Relaxed structures from a DFT study of Zr on Ga's site at the intrinsic stacking fault on (111) in GaAs (F-43m)

They can include metastable forms, forms that only their symmetry keeps from distorting, and reference structures, such as a clean host or a free molecule. Many lattices were held, and may come from another functional. Learned potentials proposed many of the starting structures, and made any amorphous part.

A periodic cell with the fault and a point defect at one site (96 As, 95 Ga and 1 Zr atoms, charge +1), relaxed in r2SCAN:
192
Lattice="12.0318 -6.9465 0 0 13.8931 0 0 0 26.2312" pbc="T T T"
As 6.016 -3.473 2.433
As 10.028 -3.474 2.436
As 0 0 2.435
As 4.011 0 2.436
As 8.021 0 2.432
As 2.006 3.473 2.436
As 6.015 3.472 2.436
As 10.027 3.474 2.433
As 0 6.946 2.433
As 4.011 6.946 2.433
As 8.022 6.947 2.433
As 2.006 10.422 2.436
Ga 8.021 -4.63 3.244
Ga 2.006 -1.155 3.25
Ga 6.017 -1.158 3.246
Ga 10.026 -1.157 3.244
Ga 0.002 2.315 3.25
Ga 4.01 2.315 3.25
Ga 8.023 2.316 3.244
Ga 2.006 5.79 3.246
Ga 6.018 5.789 3.244
Ga 10.027 5.789 3.246
Ga 0.001 9.261 3.244
Ga 4.011 9.261 3.244
As 8.018 -4.629 5.702
As 2.005 -1.156 5.71
As 6.016 -1.158 5.704
As 10.023 -1.156 5.701
As 0.001 2.314 5.71
As 4.009 2.314 5.71
As 8.025 2.318 5.701
As 2.005 5.788 5.704
As 6.02 5.79 5.701
As 10.027 5.788 5.705
As 0 9.258 5.701
As 4.01 9.258 5.701
Ga 10.022 -5.787 6.509
Ga 8.021 -2.315 6.517
Ga 12.028 -2.312 6.509
Ga 2.005 1.158 6.53
Ga 6.021 1.16 6.509
Ga 10.027 1.158 6.516
Ga 4.015 4.634 6.509
Ga 8.022 4.631 6.517
Ga 2.006 8.103 6.517
Ga 6.016 8.104 6.516
Ga 0 11.572 6.509
Ga 4.011 11.572 6.509
As 8.019 -2.315 8.976
As 12.016 -2.306 8.968
As 2.004 1.157 9.003
As 6.031 1.165 8.968
As 10.026 1.157 8.974
As 4.025 4.64 8.968
As 8.023 4.632 8.977
As 12.03 4.612 8.968
As 2.005 8.101 8.976
As 6.015 8.104 8.974
As 10.01 8.112 8.968
As 4.011 11.559 8.968
Ga 10.021 -3.471 9.8
Ga 4.041 -0.018 9.751
Ga 8.027 -0.002 9.799
Ga 12.03 0.006 9.799
Ga 2.005 3.509 9.752
Ga 6.021 3.476 9.8
Ga 10.022 3.468 9.799
Ga 8.014 6.945 9.799
Ga 12 6.928 9.753
Ga 4.013 6.953 9.799
Ga 2.005 10.413 9.8
Ga 6.02 10.415 9.799
As 4.14 -0.075 12.232
As 2.005 3.622 12.232
As 11.899 6.871 12.234
As 10.019 -3.469 12.271
As 8.046 -0.008 12.269
As 12.025 0.025 12.269
As 6.022 3.477 12.271
As 10.007 3.455 12.269
As 7.995 6.939 12.269
As 4.016 6.971 12.269
As 2.005 10.411 12.271
As 6.035 10.401 12.269
Zr 2.003 1.157 13.046
Ga 8.017 -2.314 13.114
Ga 11.984 -2.265 13.123
Ga 6.083 1.173 13.122
Ga 10.026 1.157 13.118
Ga 8.024 4.633 13.114
Ga 12.011 4.564 13.123
Ga 4.057 4.681 13.122
Ga 2.005 8.1 13.114
Ga 6.015 8.104 13.118
Ga 9.957 8.12 13.123
Ga 4.03 11.511 13.123
As 8.02 -2.315 15.577
As 12.025 -2.307 15.582
As 2.005 1.157 15.644
As 6.027 1.159 15.581
As 10.026 1.158 15.579
As 4.017 4.64 15.581
As 8.022 4.631 15.576
As 12.027 4.621 15.582
As 2.005 8.103 15.576
As 6.016 8.104 15.579
As 10.015 8.106 15.582
As 4.015 11.567 15.581
Ga 6.024 -3.478 16.408
Ga 10.021 -3.47 16.407
Ga 4.049 -0.022 16.424
Ga 8.029 -0.004 16.408
Ga 2.006 3.517 16.424
Ga 6.021 3.476 16.406
Ga 10.018 3.469 16.409
Ga 8.013 6.942 16.409
Ga 11.993 6.924 16.425
Ga 0 6.956 16.408
Ga 4.011 6.956 16.408
Ga 2.005 10.413 16.407
As 6.017 -3.475 18.856
As 10.025 -3.472 18.855
As 4.016 -0.003 18.867
As 8.023 0 18.857
As 2.005 3.48 18.868
As 6.017 3.474 18.854
As 10.025 3.472 18.857
As 0 6.948 18.856
As 4.011 6.949 18.857
As 8.019 6.946 18.857
As 12.026 6.943 18.869
As 2.005 10.417 18.854
Ga 8.021 -4.632 19.676
Ga 12.027 -4.628 19.674
Ga 6.025 -1.163 19.68
Ga 10.028 -1.157 19.676
Ga 4.015 2.318 19.674
Ga 8.021 2.315 19.676
Ga 2.006 5.799 19.681
Ga 6.015 5.789 19.676
Ga 10.018 5.784 19.681
Ga -0.001 9.263 19.676
Ga 4.012 9.263 19.676
Ga 2.005 12.73 19.674
As 8.022 -4.631 22.126
As 2.006 -1.158 22.126
As 6.018 -1.159 22.13
As 10.027 -1.158 22.127
As 0 2.316 22.126
As 4.011 2.316 22.126
As 8.021 2.315 22.126
As 2.006 5.791 22.13
As 6.016 5.789 22.127
As 10.025 5.788 22.131
As 0 9.263 22.126
As 4.011 9.263 22.126
Ga 10.027 -5.788 22.943
Ga 4.011 -2.316 22.943
Ga 8.024 -2.317 22.945
Ga 2.006 1.158 22.942
Ga 6.016 1.158 22.943
Ga 10.027 1.158 22.942
Ga 0 4.632 22.943
Ga 4.012 4.631 22.943
Ga 8.019 4.63 22.945
Ga 2.006 8.107 22.945
Ga 6.016 8.105 22.942
Ga 0.001 11.578 22.943
As 10.028 -5.789 25.396
As 4.011 -2.315 25.396
As 8.023 -2.316 25.397
As 2.006 1.158 25.396
As 6.016 1.158 25.396
As 10.027 1.158 25.395
As 0.001 4.631 25.396
As 4.011 4.631 25.397
As 8.02 4.63 25.397
As 2.006 8.106 25.397
As 6.016 8.104 25.395
As 0.001 11.578 25.396
Ga 6.017 -3.473 26.209
Ga 10.029 -3.474 26.212
Ga 0.001 0 26.211
Ga 4.011 0 26.211
Ga 8.022 0 26.209
Ga 2.006 3.473 26.211
Ga 6.016 3.473 26.212
Ga 10.027 3.474 26.209
Ga 0.001 6.947 26.209
Ga 4.011 6.947 26.209
Ga 8.022 6.947 26.209
Ga 2.006 10.422 26.212

A periodic cell with the fault and a point defect at one site (96 As, 95 Ga and 1 Zr atoms, charge +1), relaxed in r2SCAN:
192
Lattice="12.0318 -6.9465 0 0 13.8931 0 0 0 26.2312" pbc="T T T"
As 6.011 -3.471 2.426
As 10.026 -3.472 2.427
As 0 -0.001 2.429
As 4.012 0 2.427
As 8.021 -0.001 2.432
As 2.006 3.474 2.427
As 6.022 3.476 2.425
As 10.026 3.472 2.427
As 0 6.94 2.426
As 4.011 6.946 2.432
As 8.02 6.946 2.427
As 2.006 10.418 2.427
Ga 8.016 -4.628 3.227
Ga 2.007 -1.159 3.236
Ga 6.016 -1.157 3.243
Ga 10.027 -1.158 3.243
Ga 0.001 2.317 3.236
Ga 4.017 2.318 3.227
Ga 8.022 2.315 3.243
Ga 2.006 5.788 3.243
Ga 6.017 5.789 3.243
Ga 10.026 5.788 3.236
Ga 0.001 9.256 3.227
Ga 4.011 9.261 3.243
As 8.003 -4.621 5.685
As 2.012 -1.163 5.698
As 6.016 -1.158 5.703
As 10.027 -1.158 5.703
As 0 2.324 5.698
As 4.029 2.325 5.685
As 8.021 2.315 5.703
As 2.005 5.789 5.703
As 6.015 5.788 5.703
As 10.019 5.784 5.698
As 0 9.241 5.685
As 4.011 9.262 5.703
Ga 10.009 -5.779 6.463
Ga 4.018 -2.32 6.522
Ga 8.023 -2.311 6.518
Ga 2.024 1.167 6.462
Ga 6.02 1.154 6.519
Ga 10.023 1.156 6.519
Ga 0 4.639 6.522
Ga 4.01 4.635 6.519
Ga 8.015 4.627 6.521
Ga 2.011 8.103 6.519
Ga 6.013 8.101 6.519
Ga 0 11.557 6.463
As 9.919 -5.727 8.938
As 2.114 1.22 8.938
As 0 11.453 8.939
As 4.017 -2.32 8.981
As 8.004 -2.301 8.977
As 10.023 1.136 8.977
As 6.037 1.165 8.977
As 0 4.639 8.981
As 4.027 4.645 8.977
As 8.014 4.627 8.981
As 2.01 8.082 8.977
As 5.996 8.112 8.978
Ga 6.019 -3.475 9.822
Ga 10.009 -3.415 9.826
Zr 0 0 9.822
Ga 4.07 -0.014 9.826
Ga 8.022 0 9.821
Ga 9.985 3.429 9.826
Ga 2.023 3.531 9.826
Ga 6.013 3.471 9.822
Ga 0.001 6.949 9.822
Ga 4.011 6.946 9.821
Ga 7.963 6.932 9.825
Ga 2.047 10.375 9.826
As 6.017 -3.474 12.284
As 10.022 -3.464 12.287
As 4.021 -0.002 12.287
As 8.021 0 12.282
As 2.009 3.483 12.287
As 6.015 3.472 12.284
As 10.02 3.465 12.287
As 0 6.947 12.284
As 4.01 6.946 12.282
As 8.011 6.945 12.287
As 2.011 10.412 12.287
As 0 -0.001 12.403
Ga 9.978 -5.761 13.15
Ga 4.015 -2.319 13.121
Ga 8.014 -2.31 13.119
Ga 10.025 1.148 13.119
Ga 2.053 1.185 13.149
Ga 6.024 1.16 13.119
Ga -0.001 4.636 13.12
Ga 4.017 4.636 13.119
Ga 8.016 4.628 13.12
Ga 2.006 8.095 13.119
Ga 6.007 8.107 13.119
Ga 0 11.522 13.15
As 10.016 -5.783 15.602
As 4.011 -2.315 15.582
As 8.019 -2.313 15.58
As 2.016 1.164 15.601
As 6.019 1.159 15.58
As 10.026 1.155 15.58
As 0 4.631 15.581
As 4.013 4.633 15.58
As 8.021 4.631 15.581
As 2.006 8.101 15.58
As 6.013 8.105 15.58
As 0 11.566 15.602
Ga 6.017 -3.473 16.402
Ga 10.025 -3.462 16.41
Ga 0.001 0 16.397
Ga 4.022 -0.003 16.41
Ga 8.022 0 16.403
Ga 2.009 3.484 16.409
Ga 6.016 3.473 16.402
Ga 10.019 3.466 16.41
Ga 0.001 6.947 16.402
Ga 4.011 6.947 16.403
Ga 8.011 6.943 16.41
Ga 2.014 10.413 16.409
As 0 0 18.848
As 6.016 -3.473 18.852
As 10.026 -3.471 18.857
As 4.013 -0.001 18.857
As 8.021 0 18.853
As 2.006 3.476 18.857
As 6.017 3.474 18.852
As 10.025 3.471 18.857
As 0 6.946 18.852
As 4.011 6.946 18.853
As 8.019 6.946 18.857
As 2.007 10.418 18.857
Ga 8.02 -4.63 19.669
Ga 2.006 -1.158 19.667
Ga 6.019 -1.159 19.671
Ga 10.027 -1.155 19.671
Ga 0.001 2.315 19.667
Ga 4.013 2.316 19.669
Ga 8.02 2.314 19.671
Ga 2.006 5.791 19.671
Ga 6.014 5.788 19.671
Ga 10.027 5.789 19.667
Ga 0.001 9.261 19.669
Ga 4.013 9.261 19.671
As 8.021 -4.631 22.122
As 2.005 -1.157 22.12
As 6.017 -1.158 22.123
As 10.027 -1.157 22.123
As 0.001 2.315 22.12
As 4.012 2.316 22.122
As 8.021 2.315 22.123
As 2.006 5.789 22.123
As 6.016 5.789 22.123
As 10.028 5.789 22.12
As 0.001 9.262 22.122
As 4.012 9.261 22.123
Ga 10.028 -5.789 22.935
Ga 4.011 -2.315 22.934
Ga 8.022 -2.315 22.937
Ga 2.006 1.158 22.935
Ga 6.016 1.158 22.937
Ga 10.027 1.158 22.937
Ga 0.001 4.631 22.934
Ga 4.011 4.631 22.937
Ga 8.022 4.631 22.934
Ga 2.006 8.105 22.937
Ga 6.017 8.104 22.937
Ga 0.001 11.578 22.935
As 10.027 -5.789 25.39
As 4.01 -2.315 25.388
As 8.021 -2.315 25.392
As 2.006 1.158 25.39
As 6.017 1.158 25.392
As 10.027 1.157 25.392
As 0 4.63 25.388
As 4.011 4.631 25.392
As 8.023 4.632 25.388
As 2.006 8.104 25.392
As 6.016 8.104 25.392
As 0.001 11.577 25.39
Ga 6.015 -3.472 26.2
Ga 10.027 -3.473 26.202
Ga 0.001 0 26.202
Ga 4.011 0 26.201
Ga 8.022 0 26.205
Ga 2.006 3.473 26.201
Ga 6.019 3.474 26.2
Ga 10.027 3.473 26.202
Ga 0.001 6.944 26.2
Ga 4.011 6.946 26.205
Ga 8.022 6.946 26.202
Ga 2.006 10.42 26.201

A periodic cell with the fault and a point defect at one site (96 As, 95 Ga and 1 Zr atoms, charge +1), relaxed in r2SCAN:
192
Lattice="12.0318 -6.9465 0 0 13.8931 0 0 0 26.2312" pbc="T T T"
As 6.018 -3.474 2.441
As 10.027 -3.474 2.44
As 0 0 2.438
As 4.01 0 2.439
As 8.022 0 2.439
As 2.005 3.473 2.439
As 6.015 3.472 2.44
As 10.027 3.474 2.44
As 0.001 6.948 2.441
As 4.011 6.947 2.439
As 8.022 6.946 2.44
As 2.005 10.42 2.44
Ga 8.023 -4.632 3.255
Ga 2.005 -1.157 3.254
Ga 6.017 -1.158 3.252
Ga 10.027 -1.158 3.252
Ga 0.001 2.315 3.254
Ga 4.01 2.315 3.255
Ga 8.022 2.316 3.252
Ga 2.006 5.789 3.252
Ga 6.017 5.789 3.252
Ga 10.028 5.789 3.254
Ga 0.001 9.264 3.255
Ga 4.012 9.262 3.252
As 8.023 -4.632 5.711
As 2.005 -1.158 5.71
As 6.017 -1.157 5.707
As 10.026 -1.158 5.707
As 0.001 2.315 5.71
As 4.01 2.315 5.711
As 8.022 2.315 5.707
As 2.007 5.788 5.707
As 6.016 5.789 5.707
As 10.028 5.789 5.71
As 0 9.263 5.712
As 4.011 9.261 5.707
Ga 10.029 -5.79 6.525
Ga 4.012 -2.316 6.518
Ga 8.021 -2.315 6.52
Ga 2.005 1.157 6.525
Ga 6.017 1.158 6.519
Ga 10.027 1.157 6.52
Ga 0.001 4.632 6.518
Ga 4.012 4.631 6.519
Ga 8.021 4.63 6.518
Ga 2.006 8.103 6.52
Ga 6.016 8.105 6.52
Ga 0.001 11.579 6.525
As 10.028 -5.79 8.984
As 4.014 -2.318 8.974
As 8.02 -2.314 8.976
As 2.004 1.157 8.984
As 6.018 1.158 8.976
As 10.026 1.155 8.976
As 0 4.634 8.974
As 4.012 4.632 8.976
As 8.018 4.629 8.974
As 2.006 8.101 8.976
As 6.014 8.104 8.976
As 0 11.578 8.984
Ga 6.018 -3.475 9.796
Ga 10.027 -3.468 9.787
Ga 0 0 9.808
Ga 4.016 -0.002 9.787
Ga 8.021 0 9.796
Ga 2.006 3.478 9.787
Ga 6.015 3.472 9.796
Ga 10.023 3.47 9.787
Ga 0 6.948 9.796
Ga 4.011 6.946 9.796
Ga 8.017 6.944 9.787
Ga 2.01 10.417 9.787
As 6.019 -3.475 12.269
As 10.026 -3.455 12.26
As -0.001 0 12.296
As 4.026 -0.009 12.26
As 8.021 0 12.267
As 2.005 3.491 12.26
As 6.013 3.471 12.268
As 10.011 3.464 12.26
As 0 6.95 12.269
As 4.011 6.946 12.267
As 8.005 6.937 12.259
As 2.021 10.41 12.26
Ga 9.994 -5.771 13.045
Ga 2.036 1.175 13.045
Ga 0 11.541 13.045
Ga 4.016 -2.32 13.094
Ga 8.017 -2.311 13.094
Ga 6.021 1.158 13.094
Ga 10.024 1.152 13.094
Ga 0 4.638 13.094
Ga 4.014 4.635 13.094
Ga 8.014 4.627 13.094
Ga 2.007 8.098 13.094
Ga 6.009 8.105 13.094
As 9.89 -5.71 15.525
As 2.142 1.237 15.526
As 0 11.42 15.525
As 4.018 -2.32 15.564
As 8.002 -2.297 15.564
As 10.021 1.132 15.564
As 6.041 1.165 15.564
As 0 4.639 15.564
As 4.03 4.649 15.564
As 8.013 4.626 15.564
As 2.012 8.078 15.563
As 5.991 8.112 15.564
Zr -0.001 -0.001 16.308
Ga 6.02 -3.475 16.402
Ga 10.007 -3.404 16.411
Ga 4.08 -0.018 16.412
Ga 8.021 0 16.406
Ga 9.976 3.422 16.411
Ga 2.025 3.542 16.412
Ga 6.012 3.471 16.402
Ga 4.011 6.947 16.406
Ga 7.952 6.928 16.411
Ga 0.001 6.951 16.402
Ga 2.056 10.368 16.411
As 6.015 -3.473 18.852
As 10.019 -3.466 18.858
As 0.001 -0.001 18.916
As 4.021 0.002 18.859
As 8.022 0 18.856
As 2.013 3.481 18.859
As 6.017 3.473 18.852
As 10.024 3.463 18.858
As 0.001 6.945 18.852
As 4.011 6.947 18.856
As 8.011 6.948 18.858
As 2.009 10.41 18.858
Ga 8.015 -4.628 19.679
Ga 2.04 -1.178 19.697
Ga 6.024 -1.162 19.683
Ga 10.027 -1.15 19.682
Ga 4.018 2.319 19.679
Ga 8.015 2.311 19.682
Ga 0 2.355 19.696
Ga 2.007 5.798 19.683
Ga 6.009 5.785 19.682
Ga 9.993 5.769 19.697
Ga 0.001 9.255 19.679
Ga 4.018 9.258 19.683
As 8.02 -4.631 22.129
As 2.011 -1.161 22.141
As 6.019 -1.159 22.132
As 10.027 -1.156 22.132
As 0 2.321 22.141
As 4.013 2.316 22.129
As 8.02 2.314 22.132
As 2.006 5.791 22.132
As 6.014 5.788 22.132
As 10.022 5.785 22.141
As 0.001 9.26 22.129
As 4.013 9.26 22.132
Ga 10.023 -5.787 22.948
Ga 2.01 1.16 22.948
Ga 0.001 11.573 22.949
Ga 4.02 -2.32 22.955
Ga 8.024 -2.316 22.951
Ga 6.016 1.156 22.951
Ga 10.026 1.159 22.951
Ga 0.001 4.64 22.955
Ga 4.01 4.631 22.951
Ga 8.014 4.626 22.955
Ga 2.007 8.106 22.951
Ga 6.017 8.103 22.951
As 10.027 -5.789 25.4
As 4.013 -2.316 25.405
As 8.022 -2.316 25.402
As 2.006 1.158 25.399
As 6.017 1.157 25.401
As 10.027 1.158 25.401
As 0 4.633 25.404
As 4.011 4.631 25.401
As 8.02 4.63 25.404
As 2.006 8.105 25.402
As 6.017 8.104 25.401
As 0.001 11.577 25.4
Ga 6.019 -3.474 26.22
Ga 10.027 -3.474 26.218
Ga 0.001 0 26.216
Ga 4.012 0 26.218
Ga 8.022 0 26.217
Ga 2.006 3.473 26.218
Ga 6.015 3.472 26.219
Ga 10.027 3.473 26.218
Ga 0.001 6.949 26.219
Ga 4.012 6.947 26.217
Ga 8.022 6.947 26.218
Ga 2.006 10.42 26.218

A periodic cell with the fault and a point defect at one site (96 As, 95 Ga and 1 Zr atoms, charge +1), relaxed in r2SCAN:
192
Lattice="12.0318 -6.9465 0 0 13.8931 0 0 0 26.2312" pbc="T T T"
Ga 6.023 -3.477 -0.002
Ga 4.057 -0.026 0.031
Ga 8.029 -0.002 -0.002
Ga 2.006 3.526 0.031
Ga 6.021 3.476 -0.003
Ga 10.021 3.47 -0.002
Ga 8.015 6.943 -0.002
Ga 11.987 6.921 0.032
Ga 0.001 6.955 -0.002
Ga 4.013 6.955 -0.002
As 6.018 -3.475 2.448
As 10.025 -3.472 2.446
As 8.024 -0.001 2.448
As 6.018 3.474 2.446
As 10.025 3.472 2.448
As 0 6.949 2.448
As 4.011 6.949 2.448
As 8.019 6.946 2.448
As 2.006 10.418 2.446
As 4.021 -0.006 2.472
As 2.006 3.485 2.471
As 12.022 6.941 2.472
Ga 8.022 -4.633 3.268
Ga 12.026 -4.627 3.269
Ga 6.03 -1.165 3.278
Ga 10.029 -1.157 3.268
Ga 4.017 2.319 3.269
Ga 8.021 2.314 3.268
Ga 2.006 5.804 3.278
Ga 6.015 5.79 3.268
Ga 10.014 5.782 3.278
Ga -0.001 9.264 3.268
Ga 4.013 9.264 3.268
Ga 2.006 12.729 3.27
As 8.022 -4.631 5.718
As 2.006 -1.159 5.72
As 6.02 -1.159 5.726
As 10.027 -1.158 5.718
As 0 2.316 5.72
As 4.012 2.316 5.72
As 8.022 2.315 5.718
As 2.006 5.793 5.726
As 6.016 5.789 5.718
As 10.024 5.787 5.726
As 0 9.263 5.718
As 4.011 9.262 5.718
Ga 10.026 -5.788 6.536
Ga 4.012 -2.316 6.536
Ga 8.025 -2.317 6.538
Ga 2.006 1.158 6.534
Ga 6.018 1.158 6.536
Ga 10.027 1.158 6.534
Ga 0 4.632 6.536
Ga 4.012 4.632 6.536
Ga 8.019 4.629 6.538
Ga 2.006 8.109 6.538
Ga 6.017 8.105 6.534
Ga 0 11.577 6.536
As 10.027 -5.788 8.987
As 4.011 -2.316 8.987
As 8.023 -2.316 8.988
As 2.006 1.158 8.985
As 6.016 1.158 8.987
As 10.027 1.158 8.985
As 0 4.631 8.987
As 4.011 4.631 8.987
As 8.021 4.63 8.988
As 2.006 8.105 8.988
As 6.016 8.104 8.985
As 0.001 11.577 8.987
Ga 6.017 -3.474 9.805
Ga 10.028 -3.473 9.808
Ga 0.001 0 9.804
Ga 4.011 0 9.805
Ga 8.022 0.001 9.805
Ga 2.006 3.473 9.805
Ga 6.016 3.473 9.807
Ga 10.027 3.473 9.805
Ga 0 6.947 9.805
Ga 4.012 6.947 9.805
Ga 8.022 6.947 9.805
Ga 2.006 10.42 9.808
As 10.026 -3.473 12.274
As 0 -0.001 12.271
As 4.01 -0.001 12.272
As 8.022 0.001 12.272
As 2.005 3.473 12.272
As 6.016 3.473 12.273
As 10.027 3.472 12.272
As -0.001 6.946 12.271
As 4.012 6.946 12.272
As 8.021 6.947 12.271
As 2.006 10.419 12.274
As 6.015 10.418 12.272
Ga 10.026 -5.79 13.091
Ga 4.011 -2.316 13.091
Ga 8.018 -2.315 13.09
Ga 2.004 1.157 13.092
Ga 6.016 1.157 13.091
Ga 10.026 1.157 13.094
Ga 0 4.631 13.091
Ga 4.01 4.63 13.091
Ga 8.022 4.631 13.09
Ga 2.005 8.101 13.09
Ga 6.016 8.104 13.094
Ga -0.001 11.577 13.091
As 10.025 -5.789 15.56
As 4.012 -2.317 15.56
As 8.016 -2.313 15.558
As 2.006 1.158 15.562
As 6.018 1.157 15.56
As 10.027 1.157 15.564
As -0.001 4.632 15.56
As 4.012 4.632 15.56
As 8.027 4.634 15.558
As 2.006 8.098 15.558
As 6.016 8.104 15.564
As -0.001 11.576 15.56
Ga 6.016 -3.474 16.378
Ga 10.021 -3.47 16.362
Ga 4.013 -0.001 16.369
Ga 8.023 0.001 16.378
Ga 2.006 3.475 16.37
Ga 6.022 3.476 16.362
Ga 10.028 3.473 16.378
Ga 0 6.946 16.378
Ga 4.012 6.947 16.378
Ga 8.022 6.947 16.378
Ga 2.006 10.413 16.362
Ga -0.001 13.892 16.369
As 6.017 -3.474 18.837
As 10.009 -3.463 18.819
As 4.018 -0.005 18.83
As 8.022 0 18.837
As 2.005 3.482 18.831
As 6.034 3.484 18.818
As 10.026 3.472 18.836
As 0 6.948 18.837
As 4.011 6.948 18.837
As 8.02 6.946 18.837
As 12.024 6.942 18.83
As 2.006 10.399 18.818
Ga 12.015 -4.621 19.594
Ga 4.029 2.325 19.593
Ga 2.006 12.715 19.593
Ga 6.024 -1.162 19.653
Ga 10.029 -1.153 19.652
Ga 8.024 2.312 19.653
Ga 12.028 2.315 19.653
Ga 2.006 5.797 19.653
Ga 6.015 5.793 19.653
Ga 10.02 5.785 19.653
Ga 4.016 9.262 19.653
Ga 8.019 9.258 19.653
As 11.922 -4.568 22.071
As 6.024 -1.163 22.113
As 10.011 -1.143 22.113
As 8.041 2.322 22.113
As 12.029 2.295 22.113
As 4.121 2.378 22.071
As 2.006 5.798 22.113
As 6.032 5.802 22.113
As 10.018 5.784 22.113
As 4.016 9.241 22.113
As 8.002 9.269 22.113
As 2.005 12.607 22.07
Ga 8.025 -2.317 22.95
Zr 2.004 1.156 22.941
Ga 8.017 4.628 22.95
Ga 2.006 8.108 22.95
Ga 12.017 -2.256 22.954
Ga 6.075 1.141 22.955
Ga 10.027 1.158 22.951
Ga 11.988 4.589 22.955
Ga 4.026 4.69 22.954
Ga 6.017 8.104 22.951
Ga 9.968 8.087 22.955
Ga 4.055 11.534 22.954
As 8.021 -2.315 25.401
As 12.026 -2.309 25.405
As 6.025 1.16 25.405
As 10.028 1.158 25.403
As 4.017 4.638 25.405
As 8.021 4.631 25.401
As 12.03 4.623 25.405
As 2.006 8.104 25.401
As 6.017 8.105 25.402
As 10.018 8.107 25.406
As 4.013 11.569 25.405
As 2.006 1.157 25.534
Ga 10.022 -3.47 26.228
Ga 2.006 10.414 26.228
